Relaxed crystal structures

KNaLaNbO5 (P4/nmm), relaxed in HSE06:
{"group": "P4/nmm", "origin": 2, "cell": {"a": 5.791, "c": 8.309}, "sites": [["K", "2a", 0.75, 0.25, 0], ["Na", "2c", 0.25, 0.25, 0.2395], ["La", "2b", 0.75, 0.25, 0.5], ["Nb", "2c", 0.25, 0.25, 0.7447], ["O", "2c", 0.25, 0.25, 0.9645], ["O", "8j", 0.0229, 0.0229, 0.6743]]}

KLa2NbO6 (C2/m), relaxed in HSE06:
{"group": "C2/m", "cell": {"a": 12.744, "b": 5.779, "c": 8.905, "beta": 106.1}, "sites": [["K", "4i", 0.1155, 0, 0.4823], ["La", "4i", 0.1298, 0, 0.9284], ["La", "4i", 0.4116, 0, 0.794], ["Nb", "4i", 0.3405, 0, 0.2957], ["O", "4g", 0, 0.2526, 0], ["O", "4i", 0.323, 0, 0.4919], ["O", "8j", 0.0499, 0.2715, 0.7083], ["O", "8j", 0.2372, 0.2299, 0.1689]]}

KLa2NbO6 (P21/c), relaxed in HSE06:
{"group": "P2_1/n", "cell": {"a": 5.756, "b": 6.233, "c": 8.798, "beta": 90.92}, "sites": [["Nb", "2c", 0, 0.5, 0], ["K", "2b", 0.5, 0, 0], ["La", "4e", 0.9912, 0.0286, 0.2798], ["O", "4e", 0.1336, 0.3645, 0.1884], ["O", "4e", 0.7024, 0.3502, 0.0189], ["O", "4e", 0.1445, 0.2675, 0.8727]]}

LiLa2NbO6 (P21/c), relaxed in HSE06:
{"group": "P2_1/c", "cell": {"a": 5.604, "b": 5.8, "c": 9.681, "beta": 125}, "sites": [["Li", "2a", 0, 0, 0], ["La", "4e", 0.2366, 0.0546, 0.748], ["Nb", "2d", 0.5, 0, 0.5], ["O", "4e", 0.1669, 0.1865, 0.4532], ["O", "4e", 0.2617, 0.7168, 0.4459], ["O", "4e", 0.3577, 0.0343, 0.261]]}

LiLa2NbO6 (P21/c), relaxed in HSEsol:
{"group": "P2_1/c", "cell": {"a": 5.56, "b": 5.73, "c": 9.6, "beta": 125.06}, "sites": [["Li", "2a", 0, 0, 0], ["La", "4e", 0.2374, 0.0528, 0.7481], ["Nb", "2d", 0.5, 0, 0.5], ["O", "4e", 0.1678, 0.1896, 0.4539], ["O", "4e", 0.2603, 0.7161, 0.4478], ["O", "4e", 0.3534, 0.0316, 0.2596]]}

LaNbO3(TeO3) (P-1), relaxed in HSE06:
{"group": "P-1", "cell": {"a": 6.799, "b": 7.411, "c": 10.812, "alpha": 79.91, "beta": 77.03, "gamma": 89.49}, "sites": [["La", "2i", 0.1735, 0.2145, 0.1536], ["La", "2i", 0.262, 0.3601, 0.4938], ["Nb", "2i", 0.3137, 0.0444, 0.8021], ["Nb", "2i", 0.3245, 0.5397, 0.7999], ["Te", "2i", 0.1689, 0.6984, 0.2029], ["Te", "2i", 0.2334, 0.8696, 0.4987], ["O", "2i", -0.0025, 0.1007, 0.7899], ["O", "2i", 0.005, 0.4827, 0.8183], ["O", "2i", 0.0333, 0.1776, 0.4045], ["O", "2i", 0.1028, 0.6272, 0.3847], ["O", "2i", 0.2117, 0.7852, 0.8168], ["O", "2i", 0.2513, 0.0673, 0.9667], ["O", "2i", 0.3146, 0.4461, 0.9623], ["O", "2i", 0.3153, 0.0419, 0.5891], ["O", "2i", 0.3482, 0.6515, 0.5723], ["O", "2i", 0.3515, 0.3146, 0.7193], ["O", "2i", 0.3979, 0.393, 0.2578], ["O", "2i", 0.4186, 1.0035, 0.2204]]}
